Relaxed crystal structures

Ba3WN4 (Pbca), relaxed in HSEsol:
{"group": "Pbca", "cell": {"a": 10.303, "b": 12.077, "c": 10.783}, "sites": [["Ba", "8c", 0.0313, 0.1054, 0.1248], ["Ba", "8c", 0.1261, 0.6431, 0.029], ["Ba", "8c", 0.1997, 0.1191, 0.7209], ["W", "8c", 0.1974, 0.1139, 0.4036], ["N", "8c", 0.0713, 0.016, 0.3469], ["N", "8c", 0.1201, 0.2185, 0.5047], ["N", "8c", 0.1896, 0.5358, 0.5055], ["N", "8c", 0.2117, 0.6781, 0.272]]}
